Relaxed crystal structures

YPaAl2C3 (Pmn21), relaxed in r2SCAN:
{"group": "Pmn2_1", "cell": {"a": 3.417, "b": 5.234, "c": 11.267}, "sites": [["Y", "2a", 0, 0.4091, 0.649], ["Pa", "2a", 0, 0.0944, 0.3467], ["Al", "2a", 0, 0.0743, 0.0837], ["Al", "2a", 0, 0.4234, 0.9115], ["C", "2a", 0, 0.9053, 0.6923], ["C", "2a", 0, 0.5928, 0.3105], ["C", "2a", 0, 0.7618, -0.0122]]}

Th3Al2C4 (P2/m), relaxed in r2SCAN:
{"group": "P2/m", "cell": {"a": 5.431, "b": 3.572, "c": 7.948, "beta": 101.75}, "sites": [["Th", "1g", 0.5, 0, 0.5], ["Th", "2n", 0.9187, 0.5, 0.2378], ["Al", "2m", 0.3532, 0, 0.1148], ["C", "2n", 0.4258, 0.5, 0.2648], ["C", "1a", 0, 0, 0], ["C", "1c", 0, 0, 0.5]]}

Th2Al2C3 (C2/m), relaxed in r2SCAN:
{"group": "C2/m", "cell": {"a": 11.753, "b": 3.515, "c": 5.431, "beta": 98.67}, "sites": [["Th", "4i", 0.6496, 0, 0.2183], ["Al", "4i", 0.0852, 0, 0.7136], ["C", "4i", 0.6871, 0, 0.7276], ["C", "2a", 0, 0, 0]]}

Th2Al2C3 (C2/m), relaxed in PBEsol:
{"group": "C2/m", "cell": {"a": 11.67, "b": 3.491, "c": 5.363, "beta": 98.61}, "sites": [["Th", "4i", 0.6492, 0, 0.2175], ["Al", "4i", 0.086, 0, 0.7114], ["C", "4i", 0.6878, 0, 0.7269], ["C", "2a", 0, 0, 0]]}

YPaAl2C3 (Cm), relaxed in r2SCAN:
{"group": "Cm", "cell": {"a": 11.45, "b": 3.419, "c": 5.238, "beta": 100.01}, "sites": [["Y", "2a", 0.649, 0, 0.205], ["Pa", "2a", 0.3459, 0, 0.7824], ["Al", "2a", 0.0831, 0, 0.6978], ["Al", "2a", 0.9111, 0, 0.2836], ["C", "2a", 0.6915, 0, 0.7169], ["C", "2a", 0.31, 0, 0.2576], ["C", "2a", 0.9876, 0, 0.9743]]}

YPaAl2C3 (P21/m), relaxed in r2SCAN:
{"group": "P2_1/m", "cell": {"a": 11.432, "b": 3.424, "c": 5.253, "beta": 100.53}, "sites": [["Pa", "2e", 0.1085, 0.25, 0.8029], ["Y", "2e", 0.4104, 0.25, 0.2246], ["Al", "2e", 0.8411, 0.25, 0.6872], ["Al", "2e", 0.6667, 0.25, 0.2723], ["C", "2e", 0.048, 0.25, 0.2631], ["C", "2e", 0.4269, 0.25, 0.721], ["C", "2e", 0.7567, 0.25, 0.9786]]}

YPaAl2C3 (P2/m), relaxed in r2SCAN:
{"group": "P2/m", "cell": {"a": 5.197, "b": 3.42, "c": 11.302, "beta": 90.85}, "sites": [["Pa", "2n", 0.843, 0.5, 0.1507], ["Y", "2m", 0.3448, 0, 0.3507], ["Al", "2m", 0.3298, 0, 0.0874], ["Al", "2n", 0.1812, 0.5, 0.586], ["C", "2n", 0.3462, 0.5, 0.182], ["C", "2m", 0.152, 0, 0.6959], ["C", "1a", 0, 0, 0], ["C", "1h", 0.5, 0.5, 0.5]]}
